Relaxed structures: Pnma Ni2Si(001) on P4/nmm SrHBr(001)

6 cells of Ni2Si(001) on 6 of SrHBr(001), with [1-10] along [110]; the film is strained by +2.4% and −4.6% in the plane and +1.4% along its normal. The learned potential PET-MAD placed the film on the substrate, for up to three pairs of terminations. DFT then relaxed up to 6 Å on each side of the interface, with the rest of the substrate held and the rest of the film rigid, and the same atoms of each slab alone.

The interface (36 Br, 36 H, 96 Ni, 48 Si and 36 Sr atoms), relaxed in r2SCAN+rVV10:
252
Lattice="4.2132 4.2132 0 -12.6396 12.6396 0 0 0 50.4" pbc="T T F"
Br -2.107 4.216 7.691
Br 2.106 4.216 7.691
Br -6.32 8.429 7.691
Br -2.107 8.429 7.691
Br -10.533 12.642 7.691
Br -6.32 12.642 7.691
Sr 0.001 2.108 8.967
Sr -4.212 6.322 8.967
Sr 0.001 6.322 8.967
Sr -8.425 10.535 8.967
Sr -4.212 10.535 8.967
Sr -8.425 14.748 8.967
H 0.002 0.003 10.305
H 2.102 2.108 10.304
H -4.211 4.216 10.305
H 0.002 4.216 10.305
H -2.112 6.321 10.304
H 2.102 6.321 10.304
H -8.424 8.429 10.305
H -4.211 8.429 10.305
H -6.325 10.534 10.304
H -2.112 10.534 10.304
H -8.425 12.642 10.305
H -6.325 14.748 10.304
Sr -2.113 4.215 11.654
Sr 2.1 4.215 11.654
Sr -6.326 8.429 11.654
Sr -2.113 8.429 11.654
Sr -10.54 12.642 11.654
Sr -6.326 12.642 11.654
Br 0 2.107 12.831
Br -4.213 6.32 12.831
Br 0 6.32 12.831
Br -8.426 10.533 12.831
Br -4.213 10.533 12.831
Br -8.426 14.746 12.831
Br -2.107 4.213 15.027
Br 2.107 4.213 15.027
Br -6.32 8.426 15.027
Br -2.107 8.426 15.027
Br -10.533 12.64 15.027
Br -6.32 12.64 15.027
Sr 0 2.107 16.189
Sr -4.213 6.32 16.189
Sr 0 6.32 16.189
Sr -8.426 10.533 16.189
Sr -4.213 10.533 16.189
Sr -8.426 14.746 16.189
H 0 0 17.55
H -2.107 2.107 17.55
H 2.107 2.107 17.55
H -4.213 4.213 17.55
H 0 4.213 17.55
H -6.32 6.32 17.55
H -2.107 6.32 17.55
H -8.426 8.426 17.55
H -4.213 8.426 17.55
H -10.533 10.533 17.55
H -6.32 10.533 17.55
H -8.426 12.64 17.55
Sr -2.107 4.213 18.912
Sr 2.107 4.213 18.912
Sr -6.32 8.426 18.912
Sr -2.107 8.426 18.912
Sr -10.533 12.64 18.912
Sr -6.32 12.64 18.912
Br 0 2.107 20.074
Br -4.213 6.32 20.074
Br 0 6.32 20.074
Br -8.426 10.533 20.074
Br -4.213 10.533 20.074
Br -8.426 14.746 20.074
Br -2.107 4.213 22.27
Br 2.107 4.213 22.27
Br -6.32 8.426 22.27
Br -2.107 8.426 22.27
Br -10.533 12.64 22.27
Br -6.32 12.64 22.27
Sr -4.188 6.318 23.443
Sr 0.024 6.349 23.428
Sr -8.453 10.514 23.357
Sr -4.211 10.513 23.378
Sr -8.458 14.731 23.387
Sr -0.002 2.123 23.5
H -4.196 8.431 24.743
H -6.346 10.505 24.685
H -8.459 12.574 24.685
H -4.232 12.607 24.669
H -10.512 14.739 24.711
H -6.361 14.709 24.7
H -8.446 16.793 24.74
H -2.139 2.153 24.793
H -4.188 4.245 24.848
H 0.017 4.325 24.82
H -2.097 10.511 24.76
H -2.047 6.36 24.859
Sr -6.363 8.421 26.015
Sr -10.557 12.571 26.046
Sr -6.366 12.602 25.987
Sr 2.143 4.216 26.151
Sr -2.045 4.273 26.211
Sr -2.104 8.454 26.198
Br 0.081 2.088 26.987
Br -8.476 10.424 27.059
Br -4.322 10.563 27.076
Br -8.478 14.545 27.133
Br -4.291 6.456 27.23
Br 0.225 6.502 27.545
Ni -3.521 7.184 29.412
Ni -8.971 10.085 29.442
Ni -9.569 13.68 29.365
Ni -2.645 3.307 29.541
Ni -4.125 10.774 29.462
Ni 2.178 4.735 29.812
Si -0.734 2.231 29.963
Si -2.225 5.473 30.047
Si -2.684 9.135 30.03
Si -7.501 8.508 30.066
Si -8.229 12.069 30.112
Si -8.934 15.698 30.091
Ni -10.77 11.673 30.34
Ni -4.597 5.175 30.442
Ni 0.058 5.906 30.41
Ni -5.238 8.779 30.423
Ni -5.933 12.345 30.411
Ni 1.361 2.558 30.46
Ni -6.5 6.801 31.236
Ni -1.727 7.451 31.22
Ni 0.084 0.593 31.32
Ni -1.011 3.994 31.292
Ni -7.164 10.378 31.264
Ni -7.849 13.969 31.262
Si -4.251 7.087 31.607
Si 0.573 7.742 31.637
Si -9.801 9.999 31.585
Si -4.924 10.661 31.608
Si -10.321 13.487 31.571
Si 1.168 4.36 31.746
Ni -1.93 2.005 32.275
Ni -8.243 8.405 32.35
Ni -2.708 5.521 32.397
Ni -3.368 9.069 32.357
Ni -8.877 11.921 32.397
Ni -9.609 15.521 32.373
Ni 0.538 2.445 32.94
Ni -5.142 5.188 32.932
Ni -5.812 8.726 32.91
Ni -11.337 11.562 32.902
Ni -6.473 12.279 32.916
Ni -0.225 5.909 32.959
Si -0.332 0.468 33.589
Si -1.117 3.933 33.583
Si -6.703 6.764 33.565
Si -1.838 7.451 33.558
Si -7.359 10.301 33.584
Si -8.07 13.832 33.574
Ni -3.364 3.653 33.936
Ni -4.082 7.172 33.93
Ni -9.626 10.003 33.928
Ni -4.748 10.693 33.924
Ni -10.34 13.524 33.92
Ni 1.606 4.387 33.968
Ni -1.306 2.1 34.831
Ni -2.022 5.605 34.846
Ni -7.629 8.423 34.831
Ni -2.722 9.117 34.837
Ni -8.321 11.947 34.844
Ni -9.02 15.449 34.84
Si 1.343 2.519 35.189
Si -4.275 5.328 35.189
Si 0.641 6.03 35.189
Si -4.977 8.839 35.189
Si -10.594 11.648 35.189
Si -5.679 12.35 35.189
Ni 0.459 0.553 35.861
Ni -0.243 4.064 35.861
Ni -5.861 6.873 35.861
Ni -0.945 7.575 35.861
Ni -6.563 10.384 35.861
Ni -7.265 13.895 35.861
Ni -2.702 3.715 36.457
Ni 2.213 4.417 36.457
Ni -3.405 7.226 36.457
Ni -9.022 10.035 36.457
Ni -4.107 10.737 36.457
Ni -9.724 13.546 36.457
Si -1.116 2.169 37.13
Si -1.818 5.68 37.13
Si -7.436 8.489 37.13
Si -2.521 9.191 37.13
Si -8.138 12 37.13
Si -8.841 15.511 37.13
Ni 1.157 2.444 37.49
Ni -4.461 5.253 37.49
Ni 0.455 5.955 37.49
Ni -5.163 8.764 37.49
Ni -10.78 11.572 37.49
Ni -5.865 12.275 37.49
Ni -0.138 0.517 38.37
Ni -0.84 4.028 38.37
Ni -6.457 6.837 38.37
Ni -1.542 7.539 38.37
Ni -7.16 10.348 38.37
Ni -7.862 13.859 38.37
Si -3.472 3.615 38.731
Si 1.444 4.317 38.731
Si -4.174 7.126 38.731
Si -9.792 9.934 38.731
Si -4.876 10.637 38.731
Si -10.494 13.445 38.731
Ni -1.886 2.064 39.411
Ni -2.588 5.575 39.411
Ni -8.206 8.384 39.411
Ni -3.291 9.086 39.411
Ni -8.908 11.895 39.411
Ni -9.61 15.406 39.411
Ni 0.578 2.417 39.935
Ni -5.039 5.226 39.935
Ni -0.124 5.928 39.935
Ni -5.741 8.737 39.935
Ni -11.359 11.546 39.935
Ni -6.444 12.248 39.935
Si -0.327 0.459 40.669
Si -1.029 3.97 40.669
Si -6.647 6.779 40.669
Si -1.731 7.481 40.669
Si -7.349 10.29 40.669
Si -8.051 13.801 40.669
Ni -3.267 3.674 41.045
Ni 1.648 4.376 41.045
Ni -3.969 7.185 41.045
Ni -9.587 9.993 41.045
Ni -4.672 10.696 41.045
Ni -10.289 13.504 41.045
Ni -1.331 2.104 41.907
Ni -2.033 5.615 41.907
Ni -7.65 8.424 41.907
Ni -2.735 9.127 41.907
Ni -8.353 11.935 41.907
Ni -9.055 15.446 41.907
Si 1.3 2.52 42.263
Si -4.317 5.329 42.263
Si 0.598 6.031 42.263
Si -5.02 8.84 42.263
Si -10.637 11.649 42.263
Si -5.722 12.351 42.263
Ni 0.47 0.557 42.775
Ni -0.232 4.068 42.775
Ni -5.85 6.877 42.775
Ni -0.934 7.579 42.775
Ni -6.552 10.387 42.775
Ni -7.254 13.899 42.775

The strained slab of Pnma Ni2Si(001) alone (96 Ni and 48 Si atoms), relaxed in r2SCAN+rVV10:
144
Lattice="4.2132 4.2132 0 -12.6396 12.6396 0 0 0 26.88" pbc="T T F"
Ni -3.586 7.258 6.8
Ni -9.119 10.052 6.835
Ni -4.223 10.75 6.833
Ni -9.761 13.572 6.791
Ni -2.704 3.459 6.9
Ni 2.085 4.686 6.965
Si -0.872 2.238 7.174
Si -2.166 5.59 7.316
Si -7.559 8.499 7.29
Si -2.669 9.195 7.294
Si -8.248 12.016 7.303
Si -9.007 15.606 7.287
Ni 1.233 2.532 7.735
Ni -4.591 5.216 7.707
Ni 0.088 5.96 7.717
Ni -5.31 8.782 7.718
Ni -10.904 11.603 7.685
Ni -5.996 12.3 7.715
Ni -6.516 6.823 8.543
Ni -1.694 7.509 8.535
Ni -7.935 13.89 8.538
Ni -0.086 0.558 8.551
Ni -0.944 4.01 8.582
Ni -7.222 10.347 8.552
Si -4.279 7.106 8.927
Si 0.573 7.787 8.946
Si -9.905 9.948 8.937
Si -4.99 10.641 8.942
Si -10.497 13.447 8.927
Si 1.244 4.369 8.994
Ni -1.953 2.049 9.597
Ni -8.274 8.383 9.644
Ni -9.66 15.463 9.64
Ni -2.685 5.542 9.674
Ni -3.38 9.082 9.652
Ni -8.951 11.886 9.658
Ni 0.506 2.425 10.21
Ni -5.142 5.201 10.214
Ni -0.226 5.913 10.248
Ni -5.834 8.724 10.215
Ni -11.418 11.543 10.207
Ni -6.525 12.249 10.216
Si -0.39 0.459 10.86
Si -1.128 3.943 10.878
Si -6.737 6.762 10.864
Si -1.847 7.46 10.858
Si -7.424 10.28 10.871
Si -8.134 13.802 10.854
Ni -3.386 3.661 11.239
Ni -4.101 7.173 11.237
Ni -9.687 9.99 11.24
Ni -4.784 10.689 11.238
Ni -10.394 13.507 11.236
Ni 1.561 4.375 11.252
Ni -1.348 2.095 12.124
Ni -2.06 5.606 12.137
Ni -7.674 8.416 12.129
Ni -2.759 9.115 12.131
Ni -8.372 11.935 12.131
Ni -9.071 15.442 12.126
Si 1.296 2.513 12.489
Si -4.322 5.322 12.489
Si 0.594 6.024 12.489
Si -5.024 8.833 12.489
Si -10.641 11.642 12.489
Si -5.726 12.344 12.489
Ni 0.412 0.547 13.161
Ni -0.29 4.058 13.161
Ni -5.907 6.867 13.161
Ni -0.992 7.569 13.161
Ni -6.61 10.378 13.161
Ni -7.312 13.889 13.161
Ni -2.749 3.709 13.757
Ni 2.166 4.411 13.757
Ni -3.452 7.22 13.757
Ni -9.069 10.028 13.757
Ni -4.154 10.731 13.757
Ni -9.771 13.54 13.757
Si -1.163 2.163 14.43
Si -1.865 5.673 14.43
Si -7.483 8.482 14.43
Si -2.568 9.184 14.43
Si -8.185 11.993 14.43
Si -8.888 15.504 14.43
Ni 1.11 2.438 14.791
Ni -4.508 5.246 14.791
Ni 0.408 5.949 14.791
Ni -5.21 8.757 14.791
Ni -10.827 11.566 14.791
Ni -5.912 12.268 14.791
Ni -0.185 0.511 15.67
Ni -0.887 4.022 15.67
Ni -6.504 6.83 15.67
Ni -1.589 7.533 15.67
Ni -7.207 10.341 15.67
Ni -7.909 13.852 15.67
Si -3.519 3.608 16.032
Si 1.397 4.311 16.032
Si -4.221 7.12 16.032
Si -9.839 9.928 16.032
Si -4.923 10.63 16.032
Si -10.541 13.439 16.032
Ni -1.933 2.058 16.711
Ni -2.635 5.569 16.711
Ni -8.253 8.378 16.711
Ni -3.338 9.08 16.711
Ni -8.955 11.889 16.711
Ni -9.657 15.4 16.711
Ni 0.531 2.411 17.235
Ni -5.086 5.22 17.235
Ni -0.171 5.922 17.235
Ni -5.788 8.731 17.235
Ni -11.406 11.54 17.235
Ni -6.491 12.242 17.235
Si -0.374 0.453 17.969
Si -1.076 3.964 17.969
Si -6.694 6.773 17.969
Si -1.778 7.475 17.969
Si -7.396 10.284 17.969
Si -8.098 13.795 17.969
Ni -3.314 3.667 18.346
Ni 1.601 4.37 18.346
Ni -4.016 7.178 18.346
Ni -9.634 9.987 18.346
Ni -4.719 10.689 18.346
Ni -10.336 13.498 18.346
Ni -1.378 2.098 19.207
Ni -2.08 5.609 19.207
Ni -7.697 8.418 19.207
Ni -2.782 9.12 19.207
Ni -8.4 11.929 19.207
Ni -9.102 15.44 19.207
Si 1.253 2.514 19.564
Si -4.364 5.323 19.564
Si 0.551 6.025 19.564
Si -5.067 8.834 19.564
Si -10.684 11.642 19.564
Si -5.769 12.345 19.564
Ni 0.423 0.55 20.075
Ni -0.279 4.061 20.075
Ni -5.897 6.87 20.075
Ni -0.981 7.572 20.075
Ni -6.599 10.381 20.075
Ni -7.301 13.892 20.075

The interface (36 Br, 36 H, 96 Ni, 48 Si and 36 Sr atoms), relaxed in r2SCAN+rVV10:
252
Lattice="4.2132 4.2132 0 -12.6396 12.6396 0 0 0 50.4" pbc="T T F"
Br -2.107 4.216 7.673
Br 2.106 4.216 7.673
Br -6.32 8.429 7.673
Br -2.107 8.429 7.673
Br -10.533 12.642 7.673
Br -6.32 12.642 7.673
Sr 0.001 2.108 8.949
Sr -4.212 6.322 8.949
Sr 0.001 6.322 8.949
Sr -8.425 10.535 8.949
Sr -4.212 10.535 8.949
Sr -8.425 14.748 8.949
H 0.002 0.003 10.287
H 2.102 2.108 10.286
H -4.211 4.216 10.287
H 0.002 4.216 10.287
H -2.112 6.321 10.286
H 2.102 6.321 10.286
H -8.424 8.429 10.287
H -4.211 8.429 10.287
H -6.325 10.534 10.286
H -2.112 10.534 10.286
H -8.425 12.642 10.287
H -6.325 14.748 10.286
Sr -2.113 4.215 11.636
Sr 2.1 4.215 11.636
Sr -6.326 8.429 11.636
Sr -2.113 8.429 11.636
Sr -10.54 12.642 11.636
Sr -6.326 12.642 11.636
Br 0 2.107 12.813
Br -4.213 6.32 12.813
Br 0 6.32 12.813
Br -8.426 10.533 12.813
Br -4.213 10.533 12.813
Br -8.426 14.746 12.813
Br -2.107 4.213 15.009
Br 2.107 4.213 15.009
Br -6.32 8.426 15.009
Br -2.107 8.426 15.009
Br -10.533 12.64 15.009
Br -6.32 12.64 15.009
Sr 0 2.107 16.171
Sr -4.213 6.32 16.171
Sr 0 6.32 16.171
Sr -8.426 10.533 16.171
Sr -4.213 10.533 16.171
Sr -8.426 14.746 16.171
H 0 0 17.532
H -2.107 2.107 17.532
H 2.107 2.107 17.532
H -4.213 4.213 17.532
H 0 4.213 17.532
H -6.32 6.32 17.532
H -2.107 6.32 17.532
H -8.426 8.426 17.532
H -4.213 8.426 17.532
H -10.533 10.533 17.532
H -6.32 10.533 17.532
H -8.426 12.64 17.532
Sr -2.107 4.213 18.894
Sr 2.107 4.213 18.894
Sr -6.32 8.426 18.894
Sr -2.107 8.426 18.894
Sr -10.533 12.64 18.894
Sr -6.32 12.64 18.894
Br 0 2.107 20.056
Br -4.213 6.32 20.056
Br 0 6.32 20.056
Br -8.426 10.533 20.056
Br -4.213 10.533 20.056
Br -8.426 14.746 20.056
Br -2.107 4.213 22.252
Br 2.107 4.213 22.252
Br -6.32 8.426 22.252
Br -2.107 8.426 22.252
Br -10.533 12.64 22.252
Br -6.32 12.64 22.252
Sr -0.01 2.097 23.393
Sr 0.003 6.348 23.404
Sr -4.197 6.355 23.381
Sr -8.448 10.519 23.399
Sr -4.21 10.544 23.41
Sr -8.452 14.717 23.369
H -2.108 2.121 24.653
H -0.005 4.229 24.657
H -4.204 4.313 24.736
H -2.116 6.379 24.715
H -10.537 14.706 24.677
H -8.446 16.78 24.699
H -6.29 6.36 24.792
H -4.203 8.474 24.778
H -6.34 10.53 24.792
H -8.456 12.59 24.751
H -4.225 12.638 24.774
H -6.372 14.706 24.759
Sr -2.067 4.245 26.006
Sr 2.073 4.202 25.976
Sr -6.307 8.438 26.13
Sr -2.042 8.467 26.111
Sr -10.616 12.615 26.055
Sr -6.383 12.635 26.118
Br -0.044 2.097 27.016
Br 0.07 6.356 27.041
Br -4.033 6.448 27.331
Br -8.542 10.496 27.268
Br -4.198 10.577 27.276
Br -8.636 14.65 27.262
Ni -8.867 10.242 29.748
Ni -3.355 7.358 29.759
Ni -3.969 10.917 29.752
Ni -9.531 13.8 29.754
Ni -2.507 3.896 29.876
Ni 2.361 4.647 29.869
Si 0.813 0.826 30.071
Si 0.059 4.325 30.061
Si -5.617 7.134 30.138
Si -0.598 7.83 30.097
Si -6.908 14.162 30.132
Si -6.229 10.656 30.157
Ni -0.793 2.359 30.84
Ni -1.515 5.889 30.808
Ni -7.134 8.712 30.791
Ni -2.21 9.348 30.758
Ni -7.812 12.222 30.795
Ni -8.516 15.74 30.823
Ni 1.626 2.724 31.179
Ni -4 5.504 31.25
Ni 0.91 6.223 31.208
Ni -4.7 9.018 31.227
Ni -10.303 11.87 31.161
Ni -5.387 12.551 31.22
Si -3.049 7.469 31.979
Si -8.671 10.306 31.986
Si -3.748 10.984 31.976
Si -9.373 13.815 31.991
Si -2.367 3.96 32.07
Si 2.551 4.668 32.069
Ni 0.68 0.776 32.401
Ni -0.032 4.277 32.402
Ni -5.668 7.076 32.424
Ni -0.749 7.778 32.417
Ni -6.364 10.603 32.434
Ni -7.049 14.129 32.419
Ni -7.676 8.645 33.24
Ni -2.766 9.339 33.235
Ni -8.368 12.174 33.244
Ni -1.338 2.332 33.276
Ni -2.057 5.842 33.261
Ni -9.054 15.672 33.264
Si 0.939 2.63 33.611
Si -4.706 5.426 33.63
Si 0.223 6.134 33.621
Si -5.397 8.941 33.623
Si -10.991 11.768 33.614
Si -6.087 12.465 33.622
Ni -3.116 3.885 34.307
Ni 1.807 4.588 34.305
Ni -3.813 7.391 34.282
Ni -9.417 10.213 34.28
Ni -4.507 10.903 34.28
Ni -10.121 13.723 34.286
Ni 0.06 0.722 34.896
Ni -0.649 4.235 34.897
Ni -6.27 7.04 34.904
Ni -1.357 7.744 34.904
Ni -6.968 10.552 34.905
Ni -7.663 14.063 34.902
Si -1.53 2.269 35.561
Si -2.232 5.78 35.561
Si -7.85 8.589 35.561
Si -2.935 9.291 35.561
Si -8.552 12.1 35.561
Si -9.255 15.611 35.561
Ni 1.113 2.696 35.921
Ni -4.505 5.505 35.921
Ni 0.411 6.207 35.921
Ni -5.207 9.016 35.921
Ni -10.824 11.825 35.921
Ni -5.909 12.527 35.921
Ni -2.504 3.929 36.806
Ni 2.412 4.631 36.806
Ni -3.206 7.44 36.806
Ni -8.823 10.249 36.806
Ni -3.908 10.951 36.806
Ni -9.526 13.76 36.806
Si 0.842 0.846 37.168
Si 0.14 4.357 37.168
Si -5.478 7.165 37.168
Si -0.563 7.868 37.168
Si -6.18 10.676 37.168
Si -6.882 14.188 37.168
Ni -0.744 2.391 37.84
Ni -1.446 5.902 37.84
Ni -7.064 8.71 37.84
Ni -2.148 9.413 37.84
Ni -7.766 12.222 37.84
Ni -8.468 15.732 37.84
Ni 1.721 2.748 38.389
Ni -3.897 5.557 38.389
Ni 1.019 6.259 38.389
Ni -4.599 9.068 38.389
Ni -10.217 11.877 38.389
Ni -5.301 12.579 38.389
Si -2.342 4.002 39.132
Si 2.573 4.704 39.132
Si -3.044 7.513 39.132
Si -8.662 10.322 39.132
Si -3.747 11.024 39.132
Si -9.364 13.833 39.132
Ni 0.665 0.789 39.442
Ni -0.037 4.301 39.442
Ni -5.655 7.109 39.442
Ni -0.739 7.811 39.442
Ni -6.357 10.62 39.442
Ni -7.059 14.131 39.442
Ni -1.333 2.362 40.326
Ni -2.035 5.873 40.326
Ni -7.653 8.681 40.326
Ni -2.737 9.384 40.326
Ni -8.355 12.193 40.326
Ni -9.057 15.704 40.326
Si 1.018 2.675 40.653
Si -4.6 5.484 40.653
Si 0.316 6.186 40.653
Si -5.302 8.995 40.653
Si -10.92 11.803 40.653
Si -6.004 12.506 40.653
Ni -3.03 3.934 41.532
Ni 1.885 4.636 41.532
Ni -3.732 7.445 41.532
Ni -9.35 10.254 41.532
Ni -4.435 10.956 41.532
Ni -10.052 13.764 41.532
Ni 0.099 0.761 41.875
Ni -0.603 4.272 41.875
Ni -6.221 7.081 41.875
Ni -1.305 7.783 41.875
Ni -6.923 10.592 41.875
Ni -7.625 14.103 41.875
Si -1.468 2.323 42.657
Si -2.17 5.834 42.657
Si -7.787 8.643 42.657
Si -2.872 9.345 42.657
Si -8.49 12.154 42.657
Si -9.192 15.665 42.657
Ni 1.112 2.727 42.851
Ni -4.506 5.536 42.851
Ni 0.41 6.238 42.851
Ni -5.208 9.047 42.851
Ni -10.826 11.856 42.851
Ni -5.91 12.558 42.851

The strained slab of Pnma Ni2Si(001) alone (96 Ni and 48 Si atoms), relaxed in r2SCAN+rVV10:
144
Lattice="4.2132 4.2132 0 -12.6396 12.6396 0 0 0 26.88" pbc="T T F"
Ni -2.566 3.937 6.931
Ni 2.351 4.639 6.931
Ni -3.266 7.448 6.931
Ni -8.884 10.257 6.931
Ni -3.971 10.959 6.931
Ni -9.588 13.769 6.931
Si 0.739 0.838 7.136
Si 0.038 4.348 7.137
Si -5.579 7.157 7.136
Si -0.666 7.859 7.136
Si -6.283 10.668 7.136
Si -6.984 14.179 7.136
Ni -0.835 2.397 7.884
Ni -1.537 5.907 7.884
Ni -7.154 8.716 7.884
Ni -2.24 9.419 7.884
Ni -7.857 12.228 7.884
Ni -8.559 15.738 7.884
Ni 1.589 2.732 8.258
Ni -4.029 5.54 8.256
Ni 0.887 6.243 8.257
Ni -4.731 9.052 8.257
Ni -10.348 11.861 8.255
Ni -5.433 12.562 8.257
Si -2.402 3.987 9.125
Si 2.513 4.689 9.124
Si -3.105 7.498 9.124
Si -8.723 10.307 9.125
Si -3.806 11.008 9.124
Si -9.423 13.817 9.124
Ni 0.639 0.791 9.473
Ni -0.064 4.302 9.473
Ni -5.681 7.111 9.473
Ni -0.766 7.813 9.473
Ni -6.384 10.621 9.473
Ni -7.085 14.133 9.473
Ni -1.367 2.353 10.337
Ni -2.069 5.864 10.337
Ni -7.688 8.673 10.337
Ni -2.77 9.375 10.338
Ni -8.387 12.184 10.338
Ni -9.091 15.694 10.337
Si 0.909 2.651 10.688
Si -4.708 5.46 10.688
Si 0.206 6.162 10.688
Si -5.413 8.97 10.688
Si -11.029 11.779 10.688
Si -6.112 12.481 10.687
Ni -3.134 3.909 11.376
Ni 1.781 4.612 11.376
Ni -3.836 7.421 11.376
Ni -9.454 10.23 11.376
Ni -4.538 10.93 11.375
Ni -10.156 13.74 11.375
Ni 0.031 0.747 11.974
Ni -0.671 4.258 11.974
Ni -6.289 7.066 11.974
Ni -1.373 7.768 11.974
Ni -6.991 10.577 11.974
Ni -7.693 14.088 11.974
Si -1.555 2.293 12.64
Si -2.257 5.804 12.64
Si -7.875 8.613 12.64
Si -2.959 9.315 12.64
Si -8.577 12.124 12.64
Si -9.279 15.635 12.64
Ni 1.089 2.721 13
Ni -4.529 5.53 13
Ni 0.386 6.232 13
Ni -5.231 9.041 13
Ni -10.849 11.85 13
Ni -5.933 12.552 13
Ni -2.528 3.953 13.885
Ni 2.387 4.655 13.885
Ni -3.23 7.464 13.885
Ni -8.848 10.273 13.885
Ni -3.933 10.975 13.885
Ni -9.55 13.784 13.885
Si 0.817 0.87 14.247
Si 0.115 4.381 14.247
Si -5.503 7.19 14.247
Si -0.587 7.892 14.247
Si -6.205 10.701 14.247
Si -6.907 14.212 14.247
Ni -0.769 2.415 14.919
Ni -1.471 5.926 14.919
Ni -7.088 8.735 14.919
Ni -2.173 9.437 14.919
Ni -7.791 12.246 14.919
Ni -8.493 15.757 14.919
Ni 1.696 2.773 15.468
Ni -3.921 5.582 15.468
Ni 0.994 6.284 15.468
Ni -4.624 9.093 15.468
Ni -10.241 11.901 15.468
Ni -5.326 12.604 15.468
Si -2.367 4.026 16.211
Si 2.549 4.729 16.211
Si -3.069 7.537 16.211
Si -8.687 10.346 16.211
Si -3.771 11.048 16.211
Si -9.389 13.857 16.211
Ni 0.64 0.814 16.521
Ni -0.062 4.325 16.521
Ni -5.679 7.134 16.521
Ni -0.764 7.836 16.521
Ni -6.382 10.645 16.521
Ni -7.084 14.156 16.521
Ni -1.358 2.386 17.405
Ni -2.06 5.897 17.405
Ni -7.677 8.706 17.405
Ni -2.762 9.408 17.405
Ni -8.38 12.217 17.405
Ni -9.082 15.728 17.405
Si 0.993 2.699 17.732
Si -4.624 5.508 17.732
Si 0.291 6.21 17.732
Si -5.327 9.019 17.732
Si -10.944 11.828 17.732
Si -6.029 12.53 17.732
Ni -3.055 3.958 18.611
Ni 1.861 4.66 18.611
Ni -3.757 7.469 18.611
Ni -9.375 10.278 18.611
Ni -4.459 10.98 18.611
Ni -10.077 13.789 18.611
Ni 0.075 0.786 18.954
Ni -0.628 4.297 18.954
Ni -6.245 7.106 18.954
Ni -1.33 7.808 18.954
Ni -6.947 10.617 18.954
Ni -7.65 14.127 18.954
Si -1.492 2.348 19.736
Si -2.194 5.859 19.736
Si -7.812 8.667 19.736
Si -2.897 9.37 19.736
Si -8.514 12.178 19.736
Si -9.216 15.689 19.736
Ni 1.087 2.752 19.93
Ni -4.53 5.561 19.93
Ni 0.385 6.263 19.93
Ni -5.233 9.072 19.93
Ni -10.85 11.88 19.93
Ni -5.935 12.583 19.93
